Relaxed structures from a DFT study of Al on Ga's site at the threading edge (a-type) dislocation in GaN (P63mc)

They can include metastable forms and reference structures, such as a clean host or a free molecule. Learned potentials proposed many of the starting structures, and made any amorphous part.

The defect in the perfect supercell (AlGa335N336), relaxed in r2SCAN:
672
Lattice="17.5099 -19.2996 0 20.6935 19.2996 0 0 0 10.3674" pbc="T T T"
N 17.51 -17.461 1.894
N 15.918 -14.706 1.948
N 19.101 -14.706 1.948
N 22.285 -14.705 1.949
N 11.143 -11.948 1.949
N 14.327 -11.949 1.949
N 17.51 -11.949 1.949
N 20.692 -11.949 1.948
N 23.876 -11.948 1.949
N 9.551 -9.19 1.949
N 12.735 -9.191 1.949
N 15.918 -9.191 1.949
N 19.101 -9.191 1.949
N 22.285 -9.191 1.949
N 25.469 -9.191 1.949
N 7.959 -6.433 1.949
N 11.143 -6.434 1.949
N 14.326 -6.434 1.949
N 17.51 -6.434 1.949
N 20.693 -6.434 1.949
N 23.877 -6.434 1.949
N 27.061 -6.433 1.949
N 30.245 -6.433 1.949
N 6.367 -3.676 1.949
N 9.551 -3.676 1.949
N 12.734 -3.676 1.949
N 15.918 -3.676 1.949
N 19.102 -3.676 1.949
N 22.285 -3.676 1.949
N 25.469 -3.676 1.949
N 28.653 -3.676 1.949
N 31.837 -3.676 1.949
N 1.591 -0.918 1.948
N 4.774 -0.918 1.949
N 7.958 -0.919 1.949
N 11.142 -0.919 1.949
N 14.326 -0.919 1.949
N 17.51 -0.919 1.949
N 20.694 -0.919 1.949
N 23.877 -0.919 1.949
N 27.061 -0.919 1.949
N 30.245 -0.919 1.949
N 33.429 -0.918 1.949
N 36.612 -0.918 1.948
N 3.182 1.838 1.948
N 6.365 1.838 1.949
N 9.55 1.838 1.949
N 12.734 1.838 1.949
N 15.918 1.838 1.949
N 19.102 1.838 1.949
N 22.286 1.838 1.949
N 25.47 1.838 1.949
N 28.654 1.838 1.949
N 31.838 1.838 1.949
N 35.021 1.838 1.948
N 7.958 4.595 1.949
N 11.142 4.595 1.949
N 14.326 4.595 1.949
N 17.51 4.595 1.949
N 20.694 4.595 1.949
N 23.877 4.595 1.949
N 27.061 4.595 1.949
N 30.245 4.595 1.949
N 33.429 4.595 1.949
N 9.55 7.352 1.949
N 12.734 7.352 1.949
N 15.918 7.353 1.949
N 19.102 7.353 1.949
N 22.285 7.353 1.949
N 25.469 7.352 1.949
N 28.653 7.352 1.949
N 11.143 10.109 1.949
N 14.326 10.11 1.949
N 17.51 10.11 1.949
N 20.694 10.11 1.949
N 23.877 10.11 1.949
N 27.061 10.11 1.949
N 15.918 12.867 1.949
N 19.102 12.867 1.949
N 22.285 12.867 1.949
N 25.469 12.867 1.949
N 17.511 15.625 1.949
N 20.694 15.624 1.949
N 23.877 15.625 1.949
Ga 14.327 -15.624 2.587
Ga 17.51 -15.632 2.577
Ga 20.693 -15.624 2.587
Ga 12.735 -12.867 2.587
Ga 15.919 -12.869 2.587
Ga 19.101 -12.869 2.587
Ga 22.285 -12.867 2.587
Ga 11.143 -10.11 2.587
Ga 14.327 -10.111 2.587
Ga 17.51 -10.111 2.587
Ga 20.693 -10.111 2.587
Ga 23.877 -10.11 2.587
Ga 27.061 -10.109 2.587
Ga 9.551 -7.352 2.587
Ga 12.735 -7.353 2.587
Ga 15.918 -7.353 2.587
Ga 19.102 -7.353 2.587
Ga 22.285 -7.353 2.587
Ga 25.469 -7.352 2.587
Ga 28.653 -7.352 2.587
Ga 4.775 -4.594 2.587
Ga 7.959 -4.595 2.587
Ga 11.143 -4.595 2.587
Ga 14.326 -4.595 2.587
Ga 17.51 -4.595 2.587
Ga 20.694 -4.595 2.587
Ga 23.877 -4.595 2.587
Ga 27.061 -4.595 2.587
Ga 30.245 -4.595 2.587
Ga 3.182 -1.836 2.587
Ga 6.366 -1.837 2.587
Ga 9.55 -1.838 2.587
Ga 12.734 -1.838 2.587
Ga 15.918 -1.838 2.587
Ga 19.102 -1.838 2.587
Ga 22.285 -1.838 2.587
Ga 25.469 -1.838 2.587
Ga 28.653 -1.838 2.587
Ga 31.837 -1.837 2.587
Ga 35.022 -1.836 2.587
Ga 1.584 0.923 2.577
Ga 4.773 0.92 2.587
Ga 7.958 0.919 2.587
Ga 11.142 0.919 2.587
Ga 14.326 0.919 2.587
Ga 17.51 0.919 2.587
Ga 20.694 0.919 2.587
Ga 23.877 0.919 2.587
Ga 27.062 0.919 2.587
Ga 30.246 0.919 2.587
Ga 33.431 0.92 2.587
Ga 36.619 0.924 2.577
Ga 6.367 3.676 2.587
Ga 9.55 3.676 2.587
Ga 12.734 3.676 2.587
Ga 15.918 3.676 2.587
Ga 19.102 3.676 2.587
Ga 22.285 3.676 2.587
Ga 25.469 3.676 2.587
Ga 28.653 3.676 2.587
Ga 31.837 3.676 2.587
Ga 7.959 6.433 2.587
Ga 11.143 6.433 2.587
Ga 14.326 6.433 2.587
Ga 17.51 6.433 2.587
Ga 20.694 6.433 2.587
Ga 23.877 6.433 2.587
Ga 27.061 6.433 2.587
Ga 30.245 6.433 2.587
Ga 12.735 9.191 2.587
Ga 15.918 9.191 2.587
Ga 19.102 9.191 2.587
Ga 22.285 9.191 2.587
Ga 25.469 9.191 2.587
Ga 28.653 9.19 2.587
Ga 14.327 11.948 2.587
Ga 17.51 11.948 2.587
Ga 20.694 11.948 2.587
Ga 23.877 11.948 2.587
Ga 27.06 11.948 2.587
Ga 15.919 14.706 2.587
Ga 19.102 14.705 2.587
Ga 22.285 14.705 2.587
Ga 20.693 17.462 2.587
N 14.327 -15.624 4.541
N 17.51 -15.627 4.532
N 20.692 -15.624 4.541
N 12.735 -12.867 4.54
N 15.919 -12.868 4.541
N 19.101 -12.869 4.541
N 22.285 -12.867 4.54
N 11.143 -10.11 4.54
N 14.327 -10.111 4.541
N 17.51 -10.11 4.54
N 20.693 -10.111 4.54
N 23.877 -10.11 4.54
N 27.061 -10.109 4.54
N 9.551 -7.352 4.54
N 12.735 -7.353 4.54
N 15.918 -7.353 4.541
N 19.102 -7.353 4.541
N 22.285 -7.353 4.54
N 25.469 -7.352 4.54
N 28.653 -7.352 4.54
N 4.775 -4.594 4.54
N 7.959 -4.595 4.54
N 11.142 -4.595 4.54
N 14.326 -4.595 4.54
N 17.51 -4.596 4.54
N 20.694 -4.596 4.54
N 23.877 -4.595 4.54
N 27.061 -4.595 4.54
N 30.245 -4.595 4.541
N 3.182 -1.836 4.541
N 6.366 -1.838 4.541
N 9.55 -1.838 4.54
N 12.734 -1.838 4.54
N 15.918 -1.838 4.54
N 19.102 -1.838 4.54
N 22.285 -1.838 4.54
N 25.469 -1.838 4.54
N 28.653 -1.838 4.54
N 31.837 -1.838 4.541
N 35.021 -1.836 4.541
N 1.588 0.921 4.532
N 4.773 0.919 4.541
N 7.958 0.919 4.54
N 11.142 0.919 4.54
N 14.326 0.919 4.54
N 17.51 0.919 4.54
N 20.694 0.919 4.54
N 23.877 0.919 4.54
N 27.061 0.919 4.54
N 30.246 0.919 4.54
N 33.43 0.92 4.541
N 36.615 0.921 4.532
N 6.367 3.676 4.54
N 9.55 3.676 4.54
N 12.734 3.676 4.54
N 15.918 3.676 4.54
N 19.102 3.676 4.54
N 22.285 3.676 4.54
N 25.469 3.676 4.54
N 28.653 3.676 4.54
N 31.837 3.676 4.54
N 7.959 6.433 4.54
N 11.143 6.433 4.54
N 14.326 6.433 4.54
N 17.51 6.433 4.54
N 20.694 6.433 4.54
N 23.877 6.433 4.54
N 27.061 6.433 4.54
N 30.245 6.433 4.54
N 12.735 9.191 4.54
N 15.918 9.191 4.54
N 19.102 9.191 4.54
N 22.285 9.191 4.54
N 25.469 9.191 4.54
N 28.653 9.19 4.54
N 14.327 11.948 4.54
N 17.51 11.948 4.541
N 20.694 11.948 4.54
N 23.877 11.948 4.54
N 27.06 11.948 4.54
N 15.919 14.706 4.541
N 19.102 14.705 4.54
N 22.285 14.705 4.54
N 20.694 17.463 4.541
Ga 17.51 -17.462 5.178
Ga 15.921 -14.707 5.178
Ga 19.099 -14.707 5.178
Ga 22.284 -14.705 5.179
Ga 11.143 -11.948 5.179
Ga 14.327 -11.949 5.179
Ga 17.51 -11.948 5.179
Ga 20.693 -11.949 5.179
Ga 23.877 -11.948 5.179
Ga 9.551 -9.19 5.179
Ga 12.735 -9.191 5.179
Ga 15.918 -9.191 5.179
Ga 19.102 -9.191 5.179
Ga 22.285 -9.191 5.179
Ga 25.469 -9.191 5.179
Ga 7.959 -6.433 5.179
Ga 11.143 -6.434 5.179
Ga 14.326 -6.434 5.179
Ga 17.51 -6.434 5.179
Ga 20.693 -6.434 5.179
Ga 23.877 -6.434 5.179
Ga 27.061 -6.433 5.179
Ga 30.245 -6.433 5.179
Ga 6.367 -3.676 5.179
Ga 9.551 -3.676 5.179
Ga 12.734 -3.676 5.179
Ga 15.918 -3.676 5.179
Ga 19.102 -3.676 5.179
Ga 22.285 -3.676 5.179
Ga 25.469 -3.676 5.179
Ga 28.653 -3.676 5.179
Ga 31.837 -3.676 5.179
Ga 1.591 -0.915 5.178
Ga 4.775 -0.919 5.179
Ga 7.958 -0.919 5.179
Ga 11.142 -0.919 5.179
Ga 14.326 -0.919 5.179
Ga 17.51 -0.919 5.179
Ga 20.694 -0.919 5.179
Ga 23.877 -0.919 5.179
Ga 27.061 -0.919 5.179
Ga 30.245 -0.919 5.179
Ga 33.429 -0.918 5.179
Ga 36.612 -0.915 5.178
Ga 3.18 1.837 5.178
Ga 6.366 1.838 5.179
Ga 9.55 1.838 5.179
Ga 12.734 1.838 5.179
Ga 15.918 1.838 5.179
Ga 19.102 1.838 5.179
Ga 22.285 1.838 5.179
Ga 25.469 1.838 5.179
Ga 28.654 1.838 5.179
Ga 31.838 1.838 5.179
Ga 35.024 1.837 5.178
Ga 7.958 4.595 5.179
Ga 11.142 4.595 5.179
Ga 14.326 4.595 5.179
Ga 17.51 4.595 5.179
Ga 20.694 4.595 5.179
Ga 23.877 4.595 5.179
Ga 27.061 4.595 5.179
Ga 30.245 4.595 5.179
Ga 33.429 4.595 5.179
Ga 9.551 7.352 5.179
Ga 12.735 7.352 5.179
Ga 15.918 7.352 5.179
Ga 19.102 7.352 5.179
Ga 22.285 7.352 5.179
Ga 25.469 7.352 5.179
Ga 28.653 7.352 5.179
Ga 11.143 10.109 5.179
Ga 14.326 10.11 5.179
Ga 17.51 10.11 5.179
Ga 20.694 10.11 5.179
Ga 23.877 10.11 5.179
Ga 27.061 10.11 5.179
Ga 15.918 12.867 5.179
Ga 19.102 12.867 5.179
Ga 22.285 12.867 5.179
Ga 25.469 12.867 5.179
Ga 17.511 15.625 5.179
Ga 20.694 15.625 5.179
Ga 23.876 15.625 5.179
N 17.51 -17.462 7.128
N 15.922 -14.708 7.134
N 19.098 -14.708 7.134
N 22.284 -14.705 7.132
N 11.143 -11.948 7.132
N 14.327 -11.949 7.133
N 17.51 -11.948 7.132
N 20.692 -11.949 7.133
N 23.876 -11.948 7.132
N 9.551 -9.191 7.132
N 12.735 -9.191 7.133
N 15.918 -9.191 7.133
N 19.102 -9.191 7.133
N 22.285 -9.191 7.133
N 25.469 -9.191 7.132
N 7.959 -6.433 7.132
N 11.143 -6.434 7.132
N 14.326 -6.434 7.132
N 17.51 -6.434 7.132
N 20.693 -6.434 7.132
N 23.877 -6.434 7.132
N 27.061 -6.433 7.132
N 30.245 -6.433 7.132
N 6.367 -3.676 7.132
N 9.551 -3.676 7.132
N 12.734 -3.676 7.132
N 15.918 -3.676 7.132
N 19.102 -3.676 7.132
N 22.285 -3.676 7.132
N 25.469 -3.676 7.132
N 28.653 -3.676 7.132
N 31.837 -3.676 7.133
N 1.591 -0.914 7.134
N 4.775 -0.919 7.132
N 7.958 -0.919 7.133
N 11.142 -0.919 7.132
N 14.326 -0.919 7.132
N 17.51 -0.919 7.132
N 20.694 -0.919 7.132
N 23.877 -0.919 7.132
N 27.061 -0.919 7.132
N 30.245 -0.919 7.133
N 33.429 -0.919 7.132
N 36.612 -0.914 7.134
N 3.179 1.836 7.134
N 6.365 1.838 7.133
N 9.55 1.838 7.133
N 12.734 1.838 7.132
N 15.918 1.838 7.132
N 19.102 1.838 7.132
N 22.286 1.838 7.132
N 25.47 1.838 7.132
N 28.654 1.838 7.133
N 31.838 1.838 7.133
N 35.024 1.836 7.134
N 7.958 4.595 7.132
N 11.142 4.595 7.132
N 14.326 4.595 7.132
N 17.51 4.595 7.132
N 20.694 4.595 7.132
N 23.877 4.595 7.132
N 27.061 4.595 7.132
N 30.245 4.595 7.132
N 33.429 4.595 7.132
N 9.55 7.352 7.132
N 12.734 7.352 7.132
N 15.918 7.353 7.132
N 19.102 7.353 7.132
N 22.285 7.352 7.132
N 25.469 7.352 7.132
N 28.653 7.352 7.132
N 11.143 10.109 7.132
N 14.326 10.11 7.132
N 17.51 10.11 7.132
N 20.694 10.11 7.132
N 23.877 10.11 7.132
N 27.061 10.11 7.132
N 15.919 12.868 7.133
N 19.102 12.867 7.132
N 22.285 12.867 7.132
N 25.469 12.867 7.133
N 17.511 15.625 7.133
N 20.694 15.625 7.132
N 23.876 15.625 7.133
Ga 14.327 -15.624 7.77
Ga 17.51 -15.629 7.78
Ga 20.693 -15.624 7.77
Ga 12.735 -12.867 7.771
Ga 15.919 -12.869 7.771
Ga 19.1 -12.869 7.771
Ga 22.285 -12.867 7.771
Ga 11.143 -10.11 7.771
Ga 14.327 -10.111 7.771
Ga 17.51 -10.11 7.771
Ga 20.693 -10.111 7.771
Ga 23.877 -10.11 7.771
Ga 27.061 -10.109 7.771
Ga 9.551 -7.352 7.771
Ga 12.735 -7.353 7.771
Ga 15.918 -7.353 7.771
Ga 19.102 -7.353 7.771
Ga 22.285 -7.353 7.771
Ga 25.469 -7.352 7.771
Ga 28.653 -7.352 7.771
Ga 4.775 -4.594 7.771
Ga 7.959 -4.595 7.771
Ga 11.143 -4.595 7.771
Ga 14.326 -4.595 7.771
Ga 17.51 -4.596 7.771
Ga 20.694 -4.596 7.771
Ga 23.877 -4.595 7.771
Ga 27.061 -4.595 7.771
Ga 30.245 -4.595 7.771
Ga 3.182 -1.836 7.771
Ga 6.366 -1.838 7.771
Ga 9.55 -1.838 7.771
Ga 12.734 -1.838 7.771
Ga 15.918 -1.838 7.771
Ga 19.102 -1.838 7.771
Ga 22.285 -1.838 7.771
Ga 25.469 -1.838 7.771
Ga 28.653 -1.838 7.771
Ga 31.837 -1.837 7.771
Ga 35.021 -1.836 7.771
Ga 1.587 0.922 7.78
Ga 4.773 0.919 7.771
Ga 7.957 0.919 7.771
Ga 11.142 0.919 7.771
Ga 14.326 0.919 7.771
Ga 17.51 0.919 7.771
Ga 20.694 0.919 7.771
Ga 23.877 0.919 7.771
Ga 27.062 0.919 7.771
Ga 30.246 0.919 7.771
Ga 33.431 0.919 7.771
Ga 36.616 0.922 7.78
Ga 6.366 3.676 7.771
Ga 9.55 3.676 7.771
Ga 12.734 3.676 7.771
Ga 15.918 3.676 7.771
Ga 19.102 3.676 7.771
Ga 22.285 3.676 7.771
Ga 25.469 3.676 7.771
Ga 28.653 3.676 7.771
Ga 31.837 3.676 7.771
Ga 7.959 6.433 7.771
Ga 11.143 6.433 7.771
Ga 14.326 6.433 7.771
Ga 17.51 6.433 7.771
Ga 20.694 6.433 7.771
Ga 23.877 6.433 7.771
Ga 27.061 6.433 7.771
Ga 30.245 6.433 7.771
Ga 12.735 9.191 7.771
Ga 15.918 9.191 7.771
Ga 19.102 9.191 7.771
Ga 22.285 9.191 7.771
Ga 25.469 9.191 7.771
Ga 28.653 9.19 7.771
Ga 14.327 11.948 7.771
Ga 17.51 11.948 7.771
Ga 20.694 11.948 7.771
Ga 23.877 11.948 7.771
Ga 27.06 11.948 7.771
Ga 15.919 14.706 7.771
Ga 19.102 14.706 7.771
Ga 22.285 14.706 7.771
Ga 20.694 17.463 7.77
N 17.51 -15.67 9.74
N 14.327 -15.624 9.723
N 20.693 -15.624 9.723
N 12.735 -12.868 9.724
N 15.921 -12.874 9.724
N 19.098 -12.874 9.724
N 22.284 -12.868 9.724
N 11.143 -10.11 9.724
N 14.327 -10.113 9.725
N 17.51 -10.112 9.724
N 20.692 -10.113 9.724
N 23.877 -10.11 9.724
N 27.061 -10.109 9.724
N 9.551 -7.352 9.724
N 12.735 -7.354 9.724
N 15.918 -7.354 9.724
N 19.101 -7.354 9.724
N 22.285 -7.354 9.724
N 25.469 -7.352 9.724
N 28.653 -7.352 9.724
N 4.773 -4.592 9.724
N 7.958 -4.594 9.724
N 11.142 -4.595 9.724
N 14.326 -4.596 9.724
N 17.51 -4.596 9.724
N 20.693 -4.596 9.724
N 23.877 -4.596 9.724
N 27.061 -4.595 9.724
N 30.245 -4.594 9.724
N 3.178 -1.831 9.724
N 6.365 -1.837 9.724
N 9.55 -1.838 9.724
N 12.734 -1.838 9.724
N 15.918 -1.838 9.724
N 19.102 -1.838 9.724
N 22.285 -1.838 9.724
N 25.47 -1.838 9.724
N 28.654 -1.838 9.724
N 31.839 -1.837 9.724
N 35.025 -1.831 9.724
N 1.551 0.943 9.74
N 4.767 0.92 9.724
N 7.955 0.919 9.724
N 11.141 0.919 9.724
N 14.326 0.919 9.724
N 17.51 0.919 9.724
N 20.694 0.919 9.724
N 23.878 0.919 9.724
N 27.062 0.919 9.724
N 30.248 0.92 9.724
N 33.437 0.92 9.724
N 36.652 0.942 9.74
N 6.366 3.676 9.724
N 9.55 3.676 9.724
N 12.734 3.676 9.724
N 15.918 3.676 9.724
N 19.102 3.676 9.724
N 22.286 3.676 9.724
N 25.469 3.676 9.724
N 28.653 3.676 9.724
N 31.838 3.676 9.724
N 7.958 6.433 9.724
N 11.142 6.433 9.724
N 14.326 6.433 9.724
N 17.51 6.433 9.724
N 20.694 6.433 9.724
N 23.877 6.433 9.724
N 27.061 6.433 9.724
N 30.245 6.433 9.724
N 12.735 9.191 9.724
N 15.918 9.191 9.724
N 19.102 9.191 9.724
N 22.285 9.191 9.724
N 25.469 9.191 9.724
N 28.652 9.191 9.724
N 14.327 11.949 9.724
N 17.51 11.948 9.724
N 20.694 11.948 9.724
N 23.877 11.948 9.724
N 27.06 11.948 9.724
N 15.92 14.707 9.725
N 19.102 14.706 9.724
N 22.285 14.706 9.724
N 20.694 17.463 9.723
Al 17.51 -17.462 10.358
Ga 15.924 -14.714 10.362
Ga 19.096 -14.714 10.362
Ga 22.283 -14.706 10.363
Ga 14.329 -11.952 10.363
Ga 17.51 -11.95 10.363
Ga 20.691 -11.952 10.363
Ga 11.144 -11.948 10.363
Ga 23.876 -11.948 10.363
Ga 9.551 -9.191 10.363
Ga 12.736 -9.192 10.363
Ga 15.918 -9.192 10.363
Ga 19.101 -9.192 10.363
Ga 22.284 -9.192 10.363
Ga 25.468 -9.191 10.363
Ga 7.959 -6.433 10.363
Ga 11.143 -6.434 10.363
Ga 14.326 -6.434 10.363
Ga 17.51 -6.434 10.363
Ga 20.693 -6.434 10.363
Ga 23.877 -6.434 10.363
Ga 27.061 -6.433 10.363
Ga 30.245 -6.433 10.363
Ga 6.366 -3.675 10.363
Ga 9.55 -3.676 10.363
Ga 12.734 -3.676 10.363
Ga 15.918 -3.676 10.363
Ga 19.102 -3.677 10.363
Ga 22.285 -3.676 10.363
Ga 25.469 -3.676 10.363
Ga 28.653 -3.676 10.363
Ga 31.837 -3.675 10.363
Ga 1.586 -0.909 10.361
Ga 4.773 -0.917 10.363
Ga 7.958 -0.919 10.363
Ga 11.142 -0.919 10.363
Ga 14.326 -0.919 10.363
Ga 17.51 -0.919 10.363
Ga 20.694 -0.919 10.363
Ga 23.877 -0.919 10.363
Ga 27.061 -0.919 10.363
Ga 30.246 -0.919 10.363
Ga 33.431 -0.917 10.363
Ga 36.617 -0.909 10.362
Ga 3.172 1.838 10.361
Ga 6.362 1.838 10.363
Ga 9.549 1.838 10.363
Ga 12.734 1.838 10.363
Ga 15.918 1.838 10.363
Ga 19.102 1.838 10.363
Ga 22.286 1.838 10.363
Ga 25.47 1.838 10.363
Ga 28.655 1.838 10.363
Ga 31.841 1.838 10.363
Ga 35.031 1.838 10.361
Ga 7.958 4.595 10.363
Ga 11.142 4.595 10.363
Ga 14.326 4.595 10.363
Ga 17.51 4.595 10.363
Ga 20.694 4.595 10.363
Ga 23.877 4.595 10.363
Ga 27.061 4.595 10.363
Ga 30.245 4.595 10.363
Ga 33.43 4.594 10.363
Ga 9.55 7.352 10.363
Ga 12.734 7.352 10.363
Ga 15.918 7.353 10.363
Ga 19.102 7.353 10.363
Ga 22.285 7.353 10.363
Ga 25.469 7.352 10.363
Ga 28.653 7.352 10.363
Ga 11.143 10.109 10.363
Ga 14.327 10.11 10.363
Ga 17.51 10.11 10.363
Ga 20.694 10.11 10.363
Ga 23.877 10.11 10.363
Ga 27.061 10.11 10.363
Ga 15.919 12.868 10.363
Ga 19.102 12.868 10.363
Ga 22.285 12.868 10.363
Ga 25.468 12.868 10.363
Ga 17.512 15.628 10.363
Ga 20.694 15.626 10.363
Ga 23.875 15.628 10.363
